Relaxed structures: amorphous Sb50Ga13Ge7S30

A learned potential made each cell by melting and quenching, and DFT then relaxed it at 0 K.

A cell of the glass, with its volume free (Ga13Ge7S29Sb49), relaxed in r2SCAN+rVV10:
98
Lattice="13.9658 0 0 0 13.9658 0 0 0 13.9658" pbc="T T T"
Sb 11.556 12.002 0.141
Sb 6.785 3.748 0.199
Ga 0.986 1.745 0.323
S 4.798 7.2 0.436
S 3.237 1.958 0.498
S 1.731 10.582 0.543
Sb 3.963 4.685 0.626
Sb 12.084 7.345 0.596
Sb 9.985 0.507 0.706
Sb 0.957 6.457 1.043
Sb 9.395 10.479 1.318
S 5.283 10.666 1.369
Sb 8.018 5.923 1.707
Sb 10.671 4.721 1.777
S 13.528 2.101 2.016
Ga 4.364 8.746 2.189
Ga 3.613 0.807 2.443
Sb 6.253 0.043 2.55
Sb 1.704 8.94 2.483
Ge 11.256 9.068 2.575
Sb 7.095 2.784 2.98
Sb 9.943 2.231 3.125
Sb 2.089 12.639 3.232
Sb 13.133 12.952 3.229
Sb 4.315 4.812 3.543
S 0.449 5.361 3.537
Ga 0.754 3.063 3.635
Sb 9.367 7.697 3.839
S 3.06 2.598 3.943
S 5.63 7.809 3.872
Sb 12.929 10.211 4.344
Sb 7.344 11.116 4.271
Sb 9.509 12.99 4.381
Sb 11.291 5.795 4.57
Ge 2.139 5.452 5.172
S 2.335 7.808 5.342
S 3.968 10.743 5.371
Ge 13.81 0.159 5.593
S 13.767 2.39 5.626
Ga 4.517 8.484 5.717
S 2.094 13.501 5.661
Sb 5.493 0.484 5.851
Sb 9.946 3.706 5.924
Sb 7.253 4.666 5.959
Sb 8.756 9.282 6.074
Sb 10.881 11.186 6.167
Sb 8.294 0.711 6.535
Sb 5.915 11.768 6.693
Ga 2.309 11.456 6.867
Ga 1.093 8.284 7.25
S 0.367 10.401 7.229
S 4.348 5.331 7.306
S 13.851 6.397 7.359
Sb 11.58 7.315 7.388
Sb 2.89 3.341 7.469
S 13.156 13.517 7.666
S 5.523 8.409 7.758
Sb 11.411 1.279 7.931
Sb 7.216 3.026 8.326
Sb 7.758 6.407 8.437
Sb 4.878 1.432 8.583
Sb 8.527 12.7 8.641
S 3.44 11.964 8.733
Sb 10.432 5.085 8.84
Ga 4.153 6.944 8.903
Sb 12.841 3.486 9.09
S 2.212 8.156 9.273
S 1.81 4.18 9.514
Sb 8.769 8.891 9.714
Sb 11.627 8.675 9.994
Ga 2.837 10.254 10.037
Ge 10.056 0.394 10.122
S 1.594 0.7 10.21
Sb 6.268 12.834 10.388
Sb 7.258 4.838 10.953
S 4.607 6.092 10.967
S 0.907 11.107 11.013
Ge 8.794 2.398 11.056
Sb 2.639 2.652 11.236
Sb 12.803 1.795 11.406
Sb 11.373 6.175 11.425
Sb 10.547 12.036 11.402
Ge 8.88 7.068 11.733
S 4.394 9.723 11.704
Sb 6.454 1.378 11.918
Ga 1.777 13.132 11.931
Ga 3.755 7.637 12.41
Sb 7.879 11.505 12.403
S 1.451 7.468 12.51
S 0.518 3.32 12.602
Ga 0.664 9.598 12.738
S 3.883 13.038 12.734
Sb 10.577 2.855 13.073
S 12.417 9.416 13.108
Ga 3.886 11 13.634
S 0.313 13.683 13.558
Sb 7.931 8.283 13.904
Ge 7.456 13.819 13.945

A cell of the glass, with its volume free (Ga13Ge7S31Sb51), relaxed in r2SCAN+rVV10:
102
Lattice="14.1472 0 0 0 14.1472 0 0 0 14.1472" pbc="T T T"
Ga 1.823 4.853 0.127
Ga 5.492 13.609 0.131
Sb 6.705 7.991 0.239
S 5.121 11.378 0.54
Ga 12.397 13.81 0.474
Ge 10.715 6.499 0.568
Sb 9.774 2.573 0.705
S 2.993 2.956 0.65
S 12.288 8.098 0.736
Sb 5.526 5.432 0.951
S 12.733 11.544 1.014
Ga 11.026 9.953 1.084
Sb 2.656 10.879 1.148
Sb 11.967 4.324 1.524
S 1.631 6.434 1.744
S 5.695 0.921 1.799
Ge 8.706 7.319 1.848
S 8.857 13.124 2.046
S 11.572 0.717 2.273
Sb 3.398 0.29 2.592
Sb 7.518 11.338 3.047
Sb 3.686 6.244 3.089
S 0.48 9.499 3.087
Ga 13.519 11.504 3.222
S 0.353 2.886 3.298
Sb 7.194 5.654 3.275
Sb 9.677 9.343 3.278
S 0.698 13.296 3.526
Ga 13.425 0.895 3.608
Sb 4.148 9.111 3.587
Sb 9.709 4.263 3.733
Sb 2.753 2.843 3.921
Sb 13.243 6.437 4.158
S 4.171 13.021 4.476
Sb 9.022 1.65 4.684
S 11.832 11.44 4.733
Sb 6.216 2.444 4.806
Sb 1.766 9.471 5.222
Sb 6.424 8.409 5.287
Sb 11.276 8.138 5.465
Sb 12.483 4.032 5.574
Sb 8.052 12.614 5.575
S 12.277 0.858 5.693
Ge 5.766 14.059 5.718
Sb 9.277 6.106 5.955
Sb 1.258 6.685 6.06
Ge 12.521 12.851 6.34
Sb 2.263 1.662 6.486
Sb 1.013 12.723 6.99
Sb 6.889 10.545 7.188
Sb 4.845 7.019 7.29
Sb 3.979 11.109 7.306
Sb 9.358 2.1 7.544
Sb 6.625 3.336 7.507
Sb 0.402 3.568 7.57
Sb 10.807 4.704 7.896
Sb 9.922 10.042 7.854
Sb 14.017 10.301 8.228
Sb 10.683 12.774 8.279
Sb 4.723 13.773 8.252
Sb 7.361 6.062 8.422
Sb 12.639 1.607 8.614
Sb 3.96 2.776 8.598
Ge 0.282 7.044 8.641
Sb 11.856 7.835 8.6
S 3.226 5.121 8.97
S 6.942 13.424 9.259
Sb 4.189 9.134 9.362
Sb 0.478 13.895 9.57
Ge 1.559 8.856 9.729
S 13.971 5.478 10.224
Sb 12.697 11.85 10.257
S 7.6 8.504 10.359
Sb 9.324 10.235 10.665
Ga 1.912 4.821 10.808
S 8.753 2.124 10.883
S 6.452 5.55 11.047
Ga 7.012 0.58 11.081
S 12.228 2.488 11.144
S 1.731 2.494 11.245
Sb 3.181 12.305 11.264
Sb 11.588 8.556 11.38
S 5.506 2.256 11.65
Ga 7.325 3.642 11.977
Sb 10.334 6.07 12.092
Ge 7.864 7.078 12.098
Sb 0.826 8.675 12.296
Sb 5.118 10.35 12.259
Ga 10.484 1.687 12.437
S 3.062 5.643 12.521
Ga 13.981 2.386 12.661
Ga 3.412 2.11 12.784
Sb 0.911 11.499 12.832
S 7.214 13.238 12.807
S 10.844 13.547 12.862
S 3.494 13.978 13.15
S 13.761 4.471 13.607
Sb 3.327 8.517 13.676
S 9.272 10.321 13.803
S 0.174 0.534 13.862
S 8.182 4.294 13.92
Ga 9.086 12.551 14.044

A cell of the glass, with its volume free (Ga13Ge7S29Sb49), relaxed in r2SCAN+rVV10:
98
Lattice="13.9555 0 0 0 13.9555 0 0 0 13.9555" pbc="T T T"
Sb 6.01 10.528 0.158
Sb 10.338 11.895 0.168
Sb 6.719 13.872 0.2
Ge 1.147 4.539 0.596
Sb 5.85 4.705 0.837
Sb 9.777 2.616 0.964
Sb 5.072 7.976 1.023
Sb 2.653 13.822 0.965
S 12.964 3.983 1.088
Ga 13.319 8.789 1.245
Sb 12.699 11.363 1.797
Sb 4.297 2.441 1.851
S 11.378 7.619 1.887
Sb 8.709 13.08 2.203
S 1.065 7.637 2.26
Sb 7.924 10.232 2.3
Ga 11.878 5.434 2.445
S 9.807 4.449 2.72
Sb 4.225 12.311 2.758
Sb 12.21 1.048 2.941
Sb 2.095 3.828 3.006
Sb 7.956 6.957 3.088
Sb 3.548 9.423 3.099
Sb 1.007 1.161 3.638
Ge 10.989 9.339 3.579
Sb 1.596 11.745 3.908
Sb 3.826 6.547 4.256
Ge 5.217 2.612 4.387
S 13.137 5.392 4.397
Ga 0.266 7.445 4.36
S 7.274 3.581 4.523
Sb 5.996 10.174 4.545
S 13.05 9.337 4.911
Sb 12.432 12.97 4.942
Sb 8.717 0.722 4.96
Ge 10.965 2.331 5.044
S 5.273 0.557 5.315
Sb 9.554 7.793 5.312
Sb 6.307 7.357 5.426
Sb 9.753 12.001 5.485
S 2.072 7.489 5.821
Sb 3.589 4.036 5.989
Sb 11.163 5.357 6.092
Sb 0.851 2.155 6.356
Ga 1.308 11.944 6.618
Ga 7.489 3.621 6.796
S 2.203 0.209 7.018
Sb 12.221 0.983 7.06
Sb 11.813 9.195 7.283
S 3.363 10.766 7.32
Ga 5.811 1.21 7.406
S 8.135 1.446 7.456
S 5.39 3.524 7.792
Ge 2.224 6.053 7.833
Sb 13.248 6.759 7.757
S 8.896 5.004 7.92
S 7.006 10.986 8.012
Sb 10.664 12.694 8.183
Sb 13.312 11.303 8.533
Ga 4.989 11.743 8.645
Sb 7.603 7.026 8.675
S 3.94 7.298 8.758
Sb 11.979 3.498 9.143
S 4.974 0.022 9.186
Ga 3.077 9.353 9.177
Ga 2.651 0.586 9.264
S 2.7 2.765 9.641
Sb 10.084 8.107 9.712
S 0.936 9.03 9.796
Sb 8.438 11.115 10.028
S 1.406 13.009 10.303
Sb 12.351 6.173 10.375
S 4.404 10.672 10.629
S 13.142 2.142 10.809
Sb 9.88 2.576 10.874
Sb 7.069 2.823 10.976
S 0.999 5.47 10.959
Ga 1.166 3.198 11.236
Ge 10.567 13.909 11.198
Sb 7.131 5.747 11.299
Sb 7.822 13.628 11.476
Ga 2.917 12.112 11.707
Sb 7.158 9.175 11.805
S 12.543 11.187 11.777
Ga 0.329 9.737 11.853
Sb 4.507 4.989 12.233
Sb 3.629 7.697 12.549
Sb 9.868 8.628 12.529
S 3.939 13.816 12.795
Sb 10.994 4.279 12.879
S 13.469 7.928 13.045
Ga 1.352 6.489 13.05
S 1.85 10.761 13.236
S 1.827 2.726 13.376
Sb 13.797 12.677 13.368
S 11.373 0.129 13.451
Sb 8.854 6.159 13.555
Ge 7.293 2.616 13.722

A cell of the glass, with its volume free (Ga13Ge7S31Sb51), relaxed in r2SCAN+rVV10:
102
Lattice="14.148 0 0 0 14.148 0 0 0 14.148" pbc="T T T"
Ga 4.137 0.697 0.031
Sb 10.593 4.319 0.249
Sb 5.318 7.515 0.276
S 12.751 2.972 0.491
S 11.516 12.519 0.469
Sb 9.02 1.978 0.89
S 2.196 0.785 1.048
S 6.088 13.988 1.012
S 1.711 7.249 1.327
Sb 12.661 8.716 1.291
Ga 2.446 5.101 1.41
Sb 10.076 9.853 1.501
Ga 5.578 3.442 1.668
Sb 2.964 10.512 1.712
S 4.695 5.566 1.875
S 7.767 3.809 2.031
Sb 0.619 12.166 2.164
Sb 8.852 7.515 2.69
Sb 4.748 12.539 2.697
Sb 11.34 6.096 2.829
Ga 2.709 1.833 3.015
Sb 6.976 10.742 3.032
S 1.759 3.94 3.226
S 4.919 2.151 3.364
Sb 11.652 14.016 3.36
Sb 8.761 0.224 3.722
Sb 13.72 10.069 3.898
Sb 5.176 8.717 4.184
S 3.151 10.167 4.174
Sb 11.107 11.253 4.155
S 2.034 0.096 4.358
Sb 13.03 3.153 4.359
Sb 10.256 3.928 4.501
Ge 6.713 4.944 4.704
Sb 1.165 6.394 5.035
Sb 11.985 7.447 5.389
Sb 3.756 5.036 5.522
Sb 7.846 12.134 5.461
Sb 9.474 8.871 5.815
Sb 5.377 13.662 5.76
Sb 12.365 0.894 5.997
Sb 9.147 1.608 6.213
Sb 6.517 2.863 6.428
Sb 1.126 0.457 6.593
Sb 14.144 11.426 6.574
Sb 7.999 6.452 6.716
Sb 6.045 9.765 6.714
Sb 14.092 4.423 6.75
S 1.539 8.175 6.784
Sb 10.684 5.33 6.986
Sb 11.448 12.134 6.99
Sb 3.854 11.598 7.147
Sb 2.463 3.023 7.233
Ge 13.494 8.98 7.509
S 4.453 6.032 7.721
Sb 5.865 0.615 8.366
Sb 10.436 9.629 8.414
Ga 2.654 7.118 8.483
Sb 8.703 0.038 8.665
Sb 7.606 4.244 8.766
Ge 6.936 8.319 8.895
Sb 10.073 2.86 8.976
S 13.305 0.499 9.232
Sb 7.968 10.941 9.192
S 4.825 12.392 9.363
S 3.408 9.114 9.509
S 1.563 5.774 9.929
Sb 13.391 6.539 9.979
Sb 9.243 7.109 10.037
S 13.754 9.037 9.954
S 1.278 12.009 10.134
S 2.82 1.393 10.436
Ga 0.619 1.413 10.72
Ga 3.155 13.334 10.657
Ge 5.203 8.206 10.768
Ga 1.624 9.832 10.778
Ga 13.309 12.994 10.763
S 11.451 11.748 10.953
S 13.469 3.253 11.261
Sb 10.373 4.666 11.419
S 6.98 0.779 11.484
Sb 7.488 4.901 11.668
Ge 8.028 10.23 11.767
S 10.367 1.02 12.248
Sb 4.059 6.154 12.193
S 5.86 9.768 12.33
S 14.108 0.062 12.604
Sb 9.812 8.422 12.622
Ga 10.507 12.924 12.645
Ga 12.457 1.65 12.736
S 4.109 12.94 12.765
Ge 7.308 2.468 12.95
Sb 13.247 6.812 12.886
Ga 6.424 13.305 12.946
S 2.02 9.625 12.964
Ge 1.765 7.369 13.201
S 8.304 11.99 13.229
Ga 14.111 4.34 13.251
S 5.081 2.769 13.632
S 2.145 4.015 13.594
Sb 13.456 11.071 13.952
Sb 8.113 6.615 14.137

A cell of the glass, with its volume free (Ga13Ge7S29Sb49), relaxed in r2SCAN+rVV10:
98
Lattice="14.0071 0 0 0 14.0071 0 0 0 14.0071" pbc="T T T"
S 7.782 1.337 0.057
Sb 9.354 6.4 0.062
Sb 13.251 6.82 0.228
Sb 11.103 13.94 0.177
Ga 3.403 4.329 0.3
S 7.39 9.626 0.27
S 3.348 12.721 0.327
Ge 5.775 2.107 0.657
Sb 0.658 9.855 0.724
Ge 1.079 12.544 0.721
Sb 12.176 2.634 0.859
Sb 11.042 8.229 1.552
Sb 7.882 13.515 1.815
Sb 7.204 5.465 1.871
Sb 4.88 7.304 2.119
Sb 9.706 3.335 2.19
Sb 2.356 1.935 2.446
Ge 7.628 9.646 2.541
Sb 11.703 11.35 2.532
Sb 0.443 6.225 2.848
Ge 0.748 13.841 2.752
Sb 3.582 4.926 2.923
Sb 5.105 10.409 3.1
Sb 5.674 2.549 3.314
Sb 5.243 13.401 3.306
Sb 0.131 3.409 3.437
Sb 12.261 0.018 3.698
Sb 8.305 7.298 3.788
Sb 1.901 9.795 3.821
Sb 8.432 1.447 3.876
Sb 9.136 11.457 3.852
Sb 11.675 6.216 3.97
Sb 2.163 12.595 4.623
Sb 11.114 3.487 4.658
Sb 13.093 10.233 4.746
Sb 5.622 7.009 4.908
S 6.267 13.467 5.564
S 2.78 1.191 5.792
Sb 5.573 9.768 5.838
Sb 8.577 4.019 6.041
Ge 0.61 4.672 5.968
Sb 13.574 12.765 6.029
S 2.267 7.243 6.086
Sb 9.046 9.975 6.362
Ga 11.561 6.806 6.547
Sb 2.685 9.617 6.588
Ge 11.612 9.201 6.713
Ga 4.601 0.272 6.885
S 2.697 4.211 7.094
S 13.549 2.694 7.191
S 9.369 6.153 7.191
Ga 1.739 2.143 7.545
Sb 9.871 12.516 7.461
Sb 9.767 2.073 7.893
S 13.268 6.142 8.014
Ga 2.999 6.328 8.011
S 5.474 2.101 8.103
S 3.953 12.485 8.102
S 5.251 6.757 8.233
Sb 13.598 10.031 8.276
Sb 7.399 12.631 8.942
Ga 13.039 4.066 8.995
S 7.658 9.256 9.349
Ga 9.48 5.659 9.437
S 10.804 3.678 9.547
Sb 7.541 1.444 9.641
S 1.971 1.345 9.661
Sb 11.421 11.385 9.722
Sb 5.305 9.098 9.818
Ga 4.089 2.215 9.94
S 2.002 7.206 9.924
Ga 3.13 13.297 9.991
Sb 12.403 0.047 10.076
Sb 13.433 7.714 10.113
Ga 5.764 5.869 10.287
S 10.566 7.454 10.294
S 3.967 4.344 10.581
S 7.732 4.802 10.555
S 0.092 3.945 10.962
S 1.827 11.793 11.009
Ga 1.915 5.273 11.2
S 4.712 0.484 11.348
Sb 8.779 12.042 11.412
Sb 9.965 0.643 11.649
S 5.342 7.536 11.731
S 5.383 11.096 11.685
Sb 8.713 8.302 11.792
Sb 12.995 10.218 12.312
Ga 3.313 11.098 12.579
Sb 13.381 13.076 12.669
Sb 11.513 4.779 13
S 2.115 5.883 13.34
Sb 10.389 10.119 13.414
Ge 6.835 11.793 13.433
S 5.525 4.007 13.498
Ga 3.977 0.855 13.554
S 2.767 9.235 13.694
S 2.144 2.253 13.915

A cell of the glass, with its volume free (Ga13Ge7S31Sb51), relaxed in r2SCAN+rVV10:
102
Lattice="14.2034 0 0 0 14.2034 0 0 0 14.2034" pbc="T T T"
S 12.52 8.202 0.157
Ga 1.633 7.047 0.272
Ga 11.688 13.139 0.36
S 3.999 7.043 0.631
S 13.666 12.133 0.635
S 11.582 1.215 1.039
S 6.014 1.485 0.997
S 3.366 13.944 0.97
Ge 10.551 8.667 1.145
S 9.229 6.851 1.262
Ga 3.499 4.894 1.38
Ga 10.384 4.949 1.389
Ga 6.647 3.564 1.48
Ge 9.101 1.051 1.599
Ga 13.948 3.851 1.788
S 10.048 12.456 1.766
Sb 2.474 11.897 1.919
S 1.386 5.587 2.059
S 8.829 3.46 2.269
Sb 5.111 10.761 2.369
Ge 4.336 1.171 2.541
S 12.228 5.033 2.618
S 4.999 4.301 2.925
Sb 3.911 8.235 2.948
S 0.591 2.175 3.055
Sb 6.582 7.074 3.457
Sb 14.187 9.094 3.535
Sb 11.196 9.803 3.484
Sb 7.964 9.707 3.562
Sb 6.441 0.215 4.5
Sb 10.407 1.069 4.557
Sb 12.935 13.97 4.639
Sb 8.755 12.599 4.702
Sb 2.134 12.737 4.716
Sb 10.587 7.364 4.898
Sb 0.656 3.264 5.245
Sb 13.498 6.949 5.332
Sb 8.163 4.278 5.5
Sb 11.021 3.843 5.64
Sb 4.118 10.816 5.706
Sb 3.199 2.082 5.89
Sb 0.435 10.658 5.851
Sb 11.947 11.735 6.113
Sb 2.784 6.524 6.163
Sb 5.7 7.097 6.158
Sb 7.209 9.626 6.336
Ge 7.581 1.809 6.435
Sb 5.297 13.2 6.804
Sb 13.626 1.258 6.999
Ge 9.575 8.639 7.085
Sb 9.811 0.554 7.43
Sb 7.988 12.279 7.442
Sb 2.04 0.037 7.608
Sb 3.554 4.216 7.746
Sb 7.083 5.262 7.935
Sb 13.322 8.277 7.874
S 6.074 1.882 8.134
Sb 11.437 2.867 8.277
Sb 0.81 4.557 8.596
Ge 9.137 6.802 8.626
Sb 3.323 10.612 8.628
Sb 1.721 7.315 8.772
Sb 11.92 12.631 8.876
Sb 11.741 6.066 9.07
Sb 10.365 10.135 9.249
Sb 5.604 8.883 9.282
S 8.555 0.05 10.104
Ga 7.267 1.945 10.11
Sb 0.347 11.843 10.063
Sb 4.778 12.689 10.052
Sb 3.039 0.857 10.177
S 8.635 3.752 10.445
S 0.995 3.319 10.693
Sb 7.764 10.207 10.744
S 4.276 5.4 10.998
Sb 8.414 7.401 11.13
Sb 11.229 8.036 11.194
S 11.966 1.498 11.498
S 13.34 10.194 11.495
S 5.667 1.793 11.697
Sb 2.235 9.026 11.669
Ga 9.944 0.455 11.827
Sb 4.921 7.812 11.898
Ga 2.242 4.693 11.99
Sb 1.177 13.744 12.011
Sb 3.371 11.699 12.366
Ga 5.242 3.829 12.46
S 0.891 6.411 12.464
S 10.638 12.595 12.562
Ga 8.675 3.588 12.686
S 10.777 4.415 13.341
S 8.601 1.434 13.396
Ge 12.071 2.507 13.44
S 3.292 3.505 13.741
S 6.935 4.814 13.693
Sb 5.716 10.592 13.704
S 6.947 12.675 13.722
S 14.109 3.153 13.843
Ga 13.582 10.137 13.768
S 8.988 9.563 13.947
Ga 8.992 11.804 14.069
S 1.586 9.323 14.187
